Relaxed structures from a DFT study of Pt on Ru's site at the coherent twin boundary on (111) in Ru (Fm-3m)

They can include metastable forms and reference structures, such as a clean host or a free molecule. Learned potentials proposed many of the starting structures, and made any amorphous part.

A guest at one site (PtRu191), relaxed in r2SCAN:
192
Lattice="8.0305 -4.6364 0 0 9.2729 0 0 0 34.8831" pbc="T T T"
Ru 4.014 -2.318 0.036
Ru 6.693 -2.318 0.036
Ru 2.677 -0.001 0.037
Ru 5.355 -0.001 0.04
Ru 1.338 2.319 0.037
Ru 4.016 2.319 0.037
Ru 6.691 2.319 0.036
Ru 0 4.635 0.036
Ru 2.677 4.638 0.04
Ru 5.354 4.635 0.036
Ru 8.029 4.636 0.04
Ru 1.339 6.955 0.036
Ru 5.354 -3.091 2.231
Ru 8.029 -3.09 2.227
Ru 4.015 -0.775 2.227
Ru 6.685 -0.768 2.22
Ru 2.677 1.545 2.226
Ru 5.355 1.547 2.227
Ru 1.337 3.864 2.227
Ru 4.017 3.864 2.227
Ru 6.7 3.868 2.22
Ru 0 6.182 2.231
Ru 2.677 6.173 2.22
Ru 1.339 8.498 2.227
Ru 2.677 -1.538 4.407
Ru 5.357 -1.549 4.393
Ru 1.339 0.773 4.392
Ru 4.014 0.773 4.392
Ru 6.697 0.772 4.393
Ru 0.007 3.087 4.407
Ru 2.677 3.09 4.392
Ru 5.347 3.087 4.407
Ru 8.027 3.087 4.393
Ru 1.337 5.414 4.393
Ru 4.017 5.414 4.393
Ru 6.687 5.408 4.393
Ru 4.012 -2.315 6.621
Ru 6.696 -2.317 6.621
Ru 2.677 -0.036 6.576
Ru 5.357 -0.002 6.621
Ru 1.307 2.336 6.576
Ru 4.046 2.336 6.576
Ru 6.688 2.32 6.621
Ru 0.001 4.632 6.621
Ru 2.677 4.64 6.621
Ru 5.353 4.632 6.621
Ru 8.027 4.635 6.621
Ru 1.342 6.957 6.621
Ru 5.354 -3.091 8.762
Ru 8.02 -3.088 8.762
Ru 4.018 -0.783 8.762
Ru 6.692 -0.772 8.762
Pt 2.677 1.545 8.762
Ru 5.364 1.549 8.762
Ru 1.33 3.871 8.762
Ru 4.023 3.871 8.762
Ru 6.693 3.864 8.762
Ru 0 6.182 8.762
Ru 2.677 6.181 8.762
Ru 1.336 8.49 8.762
Ru 4.012 -2.315 10.902
Ru 6.696 -2.317 10.902
Ru 2.677 -0.036 10.947
Ru 5.357 -0.002 10.902
Ru 1.307 2.336 10.947
Ru 4.046 2.336 10.947
Ru 6.688 2.32 10.902
Ru 0.001 4.632 10.902
Ru 2.677 4.64 10.902
Ru 5.353 4.632 10.902
Ru 8.027 4.635 10.902
Ru 1.342 6.957 10.902
Ru 2.677 -1.538 13.116
Ru 5.357 -1.549 13.13
Ru 1.339 0.773 13.131
Ru 4.014 0.773 13.131
Ru 6.697 0.772 13.13
Ru 0.007 3.087 13.116
Ru 2.677 3.09 13.131
Ru 5.347 3.087 13.116
Ru 8.027 3.087 13.13
Ru 1.337 5.414 13.13
Ru 4.017 5.414 13.13
Ru 6.687 5.408 13.13
Ru 5.354 -3.091 15.292
Ru 8.029 -3.09 15.296
Ru 4.015 -0.775 15.296
Ru 6.685 -0.768 15.303
Ru 2.677 1.545 15.297
Ru 5.355 1.547 15.296
Ru 1.337 3.864 15.296
Ru 4.017 3.864 15.296
Ru 6.7 3.868 15.303
Ru 0 6.182 15.292
Ru 2.677 6.173 15.303
Ru 1.339 8.498 15.296
Ru 4.014 -2.318 17.487
Ru 6.693 -2.318 17.487
Ru 2.677 -0.001 17.486
Ru 5.355 -0.001 17.483
Ru 1.338 2.319 17.486
Ru 4.016 2.319 17.486
Ru 6.691 2.319 17.487
Ru 0 4.635 17.487
Ru 2.677 4.638 17.483
Ru 5.354 4.635 17.487
Ru 8.029 4.636 17.483
Ru 1.339 6.955 17.487
Ru 6.692 -3.863 19.677
Ru 2.677 -1.546 19.675
Ru 5.353 -1.545 19.677
Ru 1.339 0.773 19.675
Ru 4.014 0.773 19.675
Ru 6.692 0.773 19.677
Ru 0 3.091 19.675
Ru 2.677 3.09 19.675
Ru 5.354 3.091 19.675
Ru 1.338 5.409 19.677
Ru 4.015 5.409 19.677
Ru 0 7.728 19.677
Ru 5.354 -3.091 21.841
Ru 1.338 -0.773 21.842
Ru 4.015 -0.773 21.842
Ru 6.692 -0.773 21.841
Ru 0 1.545 21.842
Ru 2.677 1.545 21.844
Ru 5.354 1.545 21.842
Ru 1.339 3.864 21.842
Ru 4.015 3.864 21.842
Ru 6.692 3.864 21.841
Ru 0 6.182 21.841
Ru 2.677 6.182 21.841
Ru 4.016 -2.318 24.066
Ru 6.692 -2.319 24.066
Ru 0 0 24.066
Ru 2.677 0.001 24.066
Ru 5.354 0 24.066
Ru 1.339 2.318 24.066
Ru 4.014 2.318 24.066
Ru 6.693 2.318 24.066
Ru 0 4.637 24.066
Ru 2.677 4.637 24.066
Ru 5.354 4.637 24.066
Ru 1.338 6.954 24.066
Ru 6.692 -3.864 26.203
Ru 2.677 -1.546 26.203
Ru 5.354 -1.545 26.203
Ru 1.338 0.773 26.203
Ru 4.016 0.773 26.203
Ru 6.692 0.773 26.203
Ru 0 3.091 26.203
Ru 2.677 3.091 26.203
Ru 5.354 3.091 26.203
Ru 1.339 5.409 26.203
Ru 4.015 5.409 26.203
Ru 0 7.728 26.203
Ru 4.016 -2.318 28.34
Ru 6.692 -2.319 28.34
Ru 0 0 28.34
Ru 2.677 0.001 28.34
Ru 5.354 0 28.34
Ru 1.339 2.318 28.34
Ru 4.014 2.318 28.34
Ru 6.693 2.318 28.34
Ru 0 4.637 28.34
Ru 2.677 4.637 28.34
Ru 5.354 4.637 28.34
Ru 1.338 6.954 28.34
Ru 5.354 -3.091 30.565
Ru 1.338 -0.773 30.564
Ru 4.015 -0.773 30.564
Ru 6.692 -0.773 30.565
Ru 0 1.545 30.564
Ru 2.677 1.545 30.563
Ru 5.354 1.545 30.564
Ru 1.339 3.864 30.564
Ru 4.015 3.864 30.564
Ru 6.692 3.864 30.565
Ru 0 6.182 30.565
Ru 2.677 6.182 30.565
Ru 6.692 -3.863 32.73
Ru 2.677 -1.546 32.732
Ru 5.353 -1.545 32.73
Ru 1.339 0.773 32.731
Ru 4.014 0.773 32.731
Ru 6.692 0.773 32.73
Ru 0 3.091 32.732
Ru 2.677 3.09 32.731
Ru 5.354 3.091 32.732
Ru 1.338 5.409 32.73
Ru 4.015 5.409 32.73
Ru 0 7.728 32.73

A guest at one site (PtRu191), relaxed in r2SCAN:
192
Lattice="8.0305 -4.6364 0 0 9.2729 0 0 0 34.8831" pbc="T T T"
Ru 4.012 -2.316 0.032
Ru 6.692 -2.318 0.036
Ru 0 0 0.038
Ru 2.678 0 0.036
Ru 5.354 0 0.041
Ru 1.339 2.319 0.036
Ru 4.019 2.32 0.032
Ru 6.692 2.318 0.036
Ru 0 4.632 0.032
Ru 2.677 4.636 0.041
Ru 5.353 4.636 0.036
Ru 1.339 6.954 0.036
Ru 5.355 -3.091 2.234
Ru 1.339 -0.773 2.229
Ru 4.017 -0.772 2.226
Ru 6.691 -0.771 2.226
Ru 0 1.546 2.229
Ru 2.676 1.545 2.234
Ru 5.353 1.543 2.226
Ru 1.34 3.865 2.226
Ru 4.013 3.864 2.226
Ru 6.692 3.864 2.229
Ru 0 6.183 2.234
Ru 2.677 6.18 2.226
Ru 6.678 -3.855 4.371
Ru 2.677 -1.545 4.401
Ru 5.356 -1.548 4.394
Ru 1.353 0.781 4.371
Ru 4.012 0.772 4.394
Ru 6.693 0.776 4.394
Ru 0 3.091 4.401
Ru 2.675 3.088 4.394
Ru 5.354 3.091 4.401
Ru 1.337 5.413 4.394
Ru 4.019 5.409 4.394
Ru 0 7.711 4.371
Ru 4.014 -2.317 6.625
Ru 6.68 -2.284 6.622
Pt 0 0 6.59
Ru 2.713 -0.007 6.622
Ru 5.354 0 6.63
Ru 4.017 2.319 6.625
Ru 6.668 2.29 6.622
Ru 1.351 2.353 6.622
Ru 0 4.635 6.625
Ru 2.677 4.636 6.63
Ru 5.318 4.63 6.622
Ru 1.362 6.927 6.622
Ru 5.355 -3.092 8.762
Ru 1.341 -0.774 8.781
Ru 4.016 -0.772 8.767
Ru 6.691 -0.772 8.767
Ru 0 1.548 8.781
Ru 2.675 1.544 8.762
Ru 5.353 1.544 8.767
Ru 1.339 3.864 8.767
Ru 4.014 3.864 8.767
Ru 6.69 3.862 8.781
Ru 0 6.184 8.762
Ru 2.677 6.181 8.767
Ru 4.016 -2.318 10.899
Ru 6.699 -2.314 10.905
Ru 0 0 10.917
Ru 2.677 -0.008 10.905
Ru 5.354 0 10.904
Ru 1.332 2.322 10.905
Ru 4.015 2.318 10.899
Ru 6.685 2.322 10.905
Ru 0 4.637 10.899
Ru 2.677 4.636 10.904
Ru 5.354 4.628 10.905
Ru 1.345 6.959 10.905
Ru 6.689 -3.862 13.13
Ru 2.676 -1.545 13.126
Ru 5.353 -1.547 13.13
Ru 1.342 0.775 13.13
Ru 4.015 0.774 13.13
Ru 6.693 0.773 13.13
Ru 0 3.09 13.126
Ru 2.677 3.09 13.13
Ru 5.355 3.092 13.126
Ru 1.337 5.409 13.13
Ru 4.016 5.41 13.13
Ru 0 7.723 13.13
Ru 5.353 -3.09 15.296
Ru 1.338 -0.773 15.294
Ru 4.014 -0.772 15.295
Ru 6.692 -0.774 15.295
Ru 0 1.545 15.294
Ru 2.678 1.546 15.296
Ru 5.355 1.546 15.295
Ru 1.338 3.863 15.295
Ru 4.016 3.864 15.295
Ru 6.692 3.864 15.294
Ru 0 6.181 15.296
Ru 2.676 6.182 15.295
Ru 4.016 -2.318 17.485
Ru 6.692 -2.318 17.484
Ru 0 0 17.484
Ru 2.677 0 17.484
Ru 5.354 0 17.485
Ru 1.339 2.318 17.484
Ru 4.015 2.318 17.485
Ru 6.692 2.318 17.484
Ru 0 4.637 17.485
Ru 2.677 4.636 17.485
Ru 5.353 4.637 17.484
Ru 1.338 6.954 17.484
Ru 6.693 -3.864 19.676
Ru 2.676 -1.545 19.676
Ru 5.354 -1.546 19.675
Ru 1.338 0.772 19.676
Ru 4.015 0.773 19.675
Ru 6.692 0.773 19.675
Ru 0 3.091 19.676
Ru 2.677 3.091 19.675
Ru 5.354 3.091 19.676
Ru 1.338 5.409 19.675
Ru 4.015 5.409 19.675
Ru 0 7.728 19.676
Ru 5.354 -3.091 21.841
Ru 1.339 -0.773 21.84
Ru 4.015 -0.773 21.84
Ru 6.692 -0.773 21.84
Ru 0 1.546 21.84
Ru 2.677 1.545 21.841
Ru 5.354 1.545 21.84
Ru 1.338 3.864 21.84
Ru 4.015 3.864 21.84
Ru 6.692 3.863 21.84
Ru 0 6.182 21.841
Ru 2.677 6.182 21.84
Ru 4.016 -2.318 24.066
Ru 6.692 -2.318 24.066
Ru 0 0 24.066
Ru 2.677 0 24.066
Ru 5.354 0 24.065
Ru 1.339 2.318 24.066
Ru 4.015 2.318 24.066
Ru 6.692 2.318 24.066
Ru 0 4.637 24.066
Ru 2.677 4.636 24.065
Ru 5.354 4.637 24.066
Ru 1.338 6.955 24.066
Ru 6.692 -3.864 26.203
Ru 2.677 -1.545 26.203
Ru 5.354 -1.545 26.203
Ru 1.338 0.773 26.203
Ru 4.015 0.773 26.203
Ru 6.692 0.773 26.203
Ru 0 3.091 26.203
Ru 2.677 3.091 26.203
Ru 5.354 3.091 26.203
Ru 1.339 5.409 26.203
Ru 4.015 5.409 26.203
Ru 0 7.727 26.203
Ru 4.015 -2.318 28.339
Ru 6.692 -2.318 28.339
Ru 0 0 28.339
Ru 2.677 0 28.339
Ru 5.354 0 28.34
Ru 1.338 2.318 28.339
Ru 4.015 2.318 28.339
Ru 6.692 2.318 28.339
Ru 0 4.636 28.339
Ru 2.677 4.636 28.34
Ru 5.354 4.636 28.339
Ru 1.338 6.955 28.339
Ru 5.354 -3.091 30.566
Ru 1.338 -0.773 30.564
Ru 4.015 -0.773 30.564
Ru 6.692 -0.773 30.564
Ru 0 1.545 30.564
Ru 2.677 1.545 30.566
Ru 5.354 1.546 30.564
Ru 1.338 3.864 30.564
Ru 4.015 3.864 30.564
Ru 6.692 3.864 30.564
Ru 0 6.182 30.566
Ru 2.677 6.182 30.564
Ru 6.692 -3.864 32.73
Ru 2.677 -1.546 32.732
Ru 5.354 -1.546 32.728
Ru 1.338 0.773 32.73
Ru 4.015 0.773 32.728
Ru 6.693 0.773 32.728
Ru 0 3.091 32.732
Ru 2.677 3.09 32.728
Ru 5.354 3.091 32.732
Ru 1.338 5.41 32.728
Ru 4.016 5.41 32.728
Ru 0 7.727 32.73

A guest at one site (PtRu191), relaxed in r2SCAN:
192
Lattice="8.0305 -4.6364 0 0 9.2729 0 0 0 34.8831" pbc="T T T"
Ru 6.696 -2.321 0.047
Ru 0 0 0.038
Ru 2.676 0 0.038
Ru 5.359 -0.001 0.035
Ru 8.029 0.005 0.035
Ru 1.338 2.318 0.038
Ru 4.011 2.316 0.047
Ru 6.689 2.314 0.035
Ru 2.679 4.641 0.035
Ru 5.349 4.636 0.035
Ru 1.338 6.96 0.047
Ru 4.018 6.951 0.035
Ru 5.357 -3.091 2.227
Ru 8.013 -3.081 2.204
Ru 4.012 -0.771 2.236
Ru 6.694 -0.776 2.227
Ru 5.35 1.545 2.227
Ru 2.694 1.555 2.204
Ru 1.338 3.86 2.236
Ru 4.013 3.861 2.227
Ru 6.695 3.866 2.236
Ru 0.001 6.185 2.227
Ru 2.675 6.185 2.227
Ru 1.338 8.48 2.204
Ru 5.353 -1.545 4.397
Ru 8.013 -1.518 4.398
Pt 1.338 0.773 4.415
Ru 4.048 0.774 4.398
Ru 6.692 0.773 4.396
Ru 2.694 3.118 4.398
Ru 5.354 3.091 4.397
Ru 8.016 3.062 4.398
Ru 1.338 5.408 4.397
Ru 4.015 5.409 4.396
Ru 6.66 5.411 4.398
Ru 2.692 7.699 4.398
Ru 4.012 -2.314 6.628
Ru 6.695 -2.32 6.623
Ru 2.695 -0.01 6.649
Ru 5.349 0 6.628
Ru 1.338 2.339 6.649
Ru 4.012 2.317 6.623
Ru 6.695 2.322 6.628
Ru 0.002 4.632 6.628
Ru 2.675 4.632 6.628
Ru 5.359 4.637 6.628
Ru 8.013 4.626 6.649
Ru 1.338 6.958 6.623
Ru 5.354 -3.09 8.766
Ru 8.029 -3.09 8.764
Ru 4.018 -0.774 8.762
Ru 6.691 -0.773 8.766
Ru 2.678 1.546 8.764
Ru 5.354 1.546 8.766
Ru 1.338 3.866 8.762
Ru 4.016 3.863 8.766
Ru 6.69 3.862 8.762
Ru 0.001 6.181 8.766
Ru 2.676 6.181 8.766
Ru 1.338 8.498 8.764
Ru 6.693 -2.319 10.899
Ru 0.001 0.001 10.903
Ru 2.675 0.001 10.903
Ru 5.355 0.003 10.904
Ru 8.027 0 10.904
Ru 1.338 2.317 10.903
Ru 4.015 2.318 10.899
Ru 6.694 2.315 10.904
Ru 2.68 4.636 10.904
Ru 5.352 4.64 10.904
Ru 1.338 6.956 10.899
Ru 4.013 6.952 10.904
Ru 2.678 -1.545 13.128
Ru 5.352 -1.545 13.13
Ru 1.338 0.773 13.126
Ru 4.015 0.772 13.128
Ru 6.692 0.773 13.127
Ru 0.001 3.091 13.128
Ru 2.676 3.091 13.128
Ru 5.355 3.092 13.13
Ru 8.03 3.092 13.128
Ru 1.338 5.407 13.13
Ru 4.015 5.409 13.127
Ru 6.692 5.408 13.128
Ru 5.354 -3.091 15.293
Ru 1.338 -0.773 15.293
Ru 4.015 -0.773 15.292
Ru 6.692 -0.773 15.293
Ru 0 1.546 15.293
Ru 2.677 1.546 15.293
Ru 5.353 1.546 15.293
Ru 1.338 3.864 15.292
Ru 4.015 3.863 15.293
Ru 6.692 3.864 15.292
Ru 0 6.182 15.293
Ru 2.677 6.182 15.293
Ru 4.015 -2.319 17.484
Ru 6.692 -2.318 17.483
Ru 0 0 17.484
Ru 2.676 0 17.484
Ru 5.354 0 17.484
Ru 1.338 2.318 17.484
Ru 4.015 2.318 17.483
Ru 6.692 2.318 17.484
Ru 0 4.637 17.484
Ru 2.677 4.637 17.484
Ru 5.353 4.637 17.484
Ru 1.338 6.955 17.483
Ru 6.692 -3.864 19.674
Ru 2.677 -1.546 19.674
Ru 5.354 -1.545 19.674
Ru 1.338 0.773 19.674
Ru 4.015 0.773 19.674
Ru 6.692 0.773 19.674
Ru 0 3.091 19.674
Ru 2.677 3.091 19.674
Ru 5.354 3.091 19.674
Ru 1.338 5.409 19.674
Ru 4.015 5.409 19.674
Ru 0 7.727 19.674
Ru 5.354 -3.091 21.84
Ru 1.338 -0.773 21.839
Ru 4.015 -0.773 21.839
Ru 6.692 -0.773 21.84
Ru 0 1.545 21.839
Ru 2.677 1.545 21.839
Ru 5.353 1.546 21.84
Ru 1.338 3.864 21.839
Ru 4.015 3.863 21.84
Ru 6.692 3.864 21.839
Ru 0 6.182 21.84
Ru 2.677 6.182 21.84
Ru 4.015 -2.318 24.065
Ru 6.692 -2.318 24.065
Ru 0 0 24.065
Ru 2.677 0 24.065
Ru 5.354 0 24.065
Ru 1.338 2.318 24.065
Ru 4.015 2.318 24.065
Ru 6.692 2.318 24.065
Ru 0 4.636 24.065
Ru 2.677 4.636 24.065
Ru 5.354 4.637 24.065
Ru 1.338 6.955 24.065
Ru 6.692 -3.864 26.202
Ru 2.677 -1.546 26.202
Ru 5.354 -1.546 26.202
Ru 1.338 0.773 26.201
Ru 4.015 0.773 26.202
Ru 6.692 0.773 26.202
Ru 0 3.091 26.202
Ru 2.677 3.091 26.202
Ru 5.353 3.091 26.202
Ru 1.338 5.409 26.202
Ru 4.015 5.409 26.202
Ru 0 7.727 26.202
Ru 4.015 -2.318 28.339
Ru 6.692 -2.318 28.34
Ru 0.001 0 28.339
Ru 2.676 0 28.339
Ru 5.354 0 28.339
Ru 1.338 2.317 28.339
Ru 4.016 2.318 28.34
Ru 6.692 2.318 28.339
Ru 0 4.636 28.339
Ru 2.677 4.636 28.339
Ru 5.354 4.636 28.339
Ru 1.338 6.954 28.34
Ru 5.354 -3.09 30.563
Ru 1.338 -0.773 30.564
Ru 4.015 -0.773 30.567
Ru 6.692 -0.773 30.563
Ru 0 1.546 30.564
Ru 2.677 1.546 30.564
Ru 5.353 1.546 30.563
Ru 1.338 3.864 30.567
Ru 4.015 3.863 30.563
Ru 6.692 3.864 30.567
Ru 0.001 6.182 30.563
Ru 2.676 6.182 30.563
Ru 6.692 -3.863 32.73
Ru 2.677 -1.546 32.73
Ru 5.349 -1.543 32.724
Ru 1.338 0.773 32.73
Ru 4.015 0.773 32.73
Ru 6.692 0.773 32.735
Ru 0 3.091 32.73
Ru 2.677 3.091 32.73
Ru 5.358 3.093 32.724
Ru 1.338 5.404 32.724
Ru 4.015 5.409 32.735
Ru 0 7.727 32.73

A guest at one site (PtRu191), relaxed in r2SCAN:
192
Lattice="8.0305 -4.6364 0 0 9.2729 0 0 0 34.8831" pbc="T T T"
Ru 4.014 -2.314 0.037
Ru 6.697 -2.319 0.037
Ru 0.001 0 0.042
Ru 2.677 -0.02 0.014
Ru 5.353 0 0.042
Ru 1.321 2.328 0.014
Ru 4.032 2.328 0.014
Ru 6.688 2.318 0.037
Ru 0.003 4.633 0.037
Ru 2.677 4.636 0.042
Ru 5.351 4.633 0.037
Ru 1.34 6.959 0.037
Ru 5.354 -3.091 2.231
Ru 7.999 -3.091 2.232
Ru 4.031 -0.8 2.232
Ru 6.692 -0.773 2.233
Pt 2.677 1.545 2.226
Ru 5.385 1.545 2.232
Ru 1.323 3.891 2.232
Ru 4.031 3.891 2.232
Ru 6.692 3.863 2.233
Ru 0 6.182 2.231
Ru 2.677 6.182 2.233
Ru 1.322 8.473 2.232
Ru 6.698 -3.864 4.402
Ru 2.677 -1.545 4.394
Ru 5.351 -1.541 4.402
Ru 1.32 0.762 4.427
Ru 4.033 0.762 4.427
Ru 6.687 0.773 4.402
Ru 0 3.091 4.394
Ru 2.677 3.112 4.427
Ru 5.353 3.091 4.394
Ru 1.341 5.405 4.402
Ru 4.012 5.405 4.402
Ru 0.003 7.732 4.402
Ru 6.686 -2.319 6.629
Ru 0.005 0.003 6.618
Ru 2.677 0.003 6.626
Ru 5.349 0.003 6.618
Ru 8.028 0.006 6.629
Ru 1.341 2.317 6.626
Ru 4.013 2.317 6.626
Ru 6.698 2.318 6.629
Ru 2.677 4.631 6.618
Ru 5.356 4.642 6.629
Ru 1.335 6.95 6.629
Ru 4.019 6.95 6.629
Ru 5.354 -3.091 8.762
Ru 1.337 -0.773 8.765
Ru 4.016 -0.773 8.765
Ru 6.693 -0.773 8.768
Ru -0.001 1.545 8.765
Ru 2.677 1.545 8.765
Ru 5.354 1.545 8.765
Ru 1.339 3.865 8.765
Ru 4.015 3.865 8.765
Ru 6.691 3.863 8.768
Ru 0 6.182 8.762
Ru 2.677 6.183 8.768
Ru 4.013 -2.317 10.904
Ru 6.694 -2.317 10.904
Ru -0.001 0 10.899
Ru 2.677 -0.002 10.902
Ru 5.354 0 10.899
Ru 1.337 2.319 10.902
Ru 4.017 2.319 10.902
Ru 6.69 2.319 10.904
Ru 0 4.634 10.904
Ru 2.677 4.637 10.899
Ru 5.354 4.634 10.904
Ru 1.34 6.956 10.904
Ru 6.691 -3.863 13.128
Ru 2.677 -1.545 13.126
Ru 5.354 -1.546 13.128
Ru 1.339 0.773 13.127
Ru 4.015 0.773 13.127
Ru 6.693 0.773 13.128
Ru 0 3.091 13.126
Ru 2.677 3.09 13.127
Ru 5.353 3.091 13.126
Ru 1.338 5.41 13.128
Ru 4.016 5.41 13.128
Ru 0 7.727 13.128
Ru 5.354 -3.091 15.292
Ru 1.338 -0.772 15.293
Ru 4.016 -0.772 15.293
Ru 6.692 -0.773 15.293
Ru 0 1.545 15.293
Ru 2.677 1.545 15.292
Ru 5.354 1.545 15.293
Ru 1.339 3.864 15.293
Ru 4.015 3.864 15.293
Ru 6.692 3.864 15.293
Ru 0 6.182 15.292
Ru 2.677 6.182 15.293
Ru 4.015 -2.318 17.483
Ru 6.692 -2.318 17.483
Ru 0 0 17.483
Ru 2.677 0 17.483
Ru 5.354 0 17.483
Ru 1.338 2.318 17.483
Ru 4.015 2.318 17.483
Ru 6.692 2.318 17.483
Ru 0 4.637 17.483
Ru 2.677 4.636 17.483
Ru 5.354 4.637 17.483
Ru 1.338 6.955 17.483
Ru 6.692 -3.864 19.673
Ru 2.677 -1.545 19.674
Ru 5.354 -1.545 19.673
Ru 1.338 0.773 19.674
Ru 4.015 0.773 19.674
Ru 6.692 0.773 19.673
Ru 0 3.091 19.674
Ru 2.677 3.091 19.674
Ru 5.354 3.091 19.674
Ru 1.338 5.409 19.673
Ru 4.015 5.409 19.673
Ru 0 7.727 19.673
Ru 5.354 -3.091 21.84
Ru 1.339 -0.773 21.839
Ru 4.015 -0.773 21.839
Ru 6.692 -0.773 21.839
Ru 0 1.546 21.839
Ru 2.677 1.545 21.84
Ru 5.354 1.546 21.839
Ru 1.338 3.864 21.839
Ru 4.015 3.864 21.839
Ru 6.692 3.864 21.839
Ru 0 6.182 21.84
Ru 2.677 6.182 21.839
Ru 4.016 -2.319 24.064
Ru 6.691 -2.319 24.064
Ru 0 0 24.064
Ru 2.677 0.001 24.064
Ru 5.353 0 24.064
Ru 1.339 2.318 24.064
Ru 4.015 2.318 24.064
Ru 6.693 2.318 24.064
Ru 0 4.637 24.064
Ru 2.677 4.636 24.064
Ru 5.354 4.637 24.064
Ru 1.338 6.954 24.064
Ru 6.692 -3.864 26.201
Ru 2.677 -1.545 26.202
Ru 5.354 -1.545 26.201
Ru 1.339 0.773 26.201
Ru 4.015 0.773 26.201
Ru 6.692 0.773 26.201
Ru 0 3.091 26.202
Ru 2.677 3.091 26.201
Ru 5.353 3.091 26.202
Ru 1.339 5.409 26.201
Ru 4.015 5.409 26.201
Ru 0 7.728 26.201
Ru 4.014 -2.318 28.337
Ru 6.693 -2.318 28.337
Ru 2.677 0 28.339
Ru 5.355 -0.001 28.341
Ru 1.338 2.318 28.339
Ru 4.016 2.318 28.339
Ru 6.692 2.319 28.337
Ru 0 4.636 28.337
Ru 2.677 4.638 28.341
Ru 5.354 4.636 28.337
Ru 8.03 4.636 28.341
Ru 1.339 6.955 28.337
Ru 5.354 -3.091 30.567
Ru 1.339 -0.773 30.563
Ru 4.015 -0.773 30.563
Ru 6.689 -0.771 30.558
Ru 0 1.546 30.563
Ru 2.677 1.545 30.564
Ru 5.354 1.546 30.563
Ru 1.338 3.864 30.563
Ru 4.016 3.864 30.563
Ru 6.695 3.866 30.558
Ru 0 6.182 30.567
Ru 2.677 6.178 30.558
Ru 2.677 -1.541 32.736
Ru 5.356 -1.549 32.728
Ru 1.339 0.773 32.731
Ru 4.015 0.773 32.731
Ru 6.696 0.772 32.728
Ru 0.004 3.089 32.736
Ru 2.677 3.091 32.731
Ru 5.35 3.089 32.736
Ru 8.028 3.088 32.728
Ru 1.337 5.413 32.728
Ru 4.017 5.413 32.728
Ru 6.688 5.409 32.728
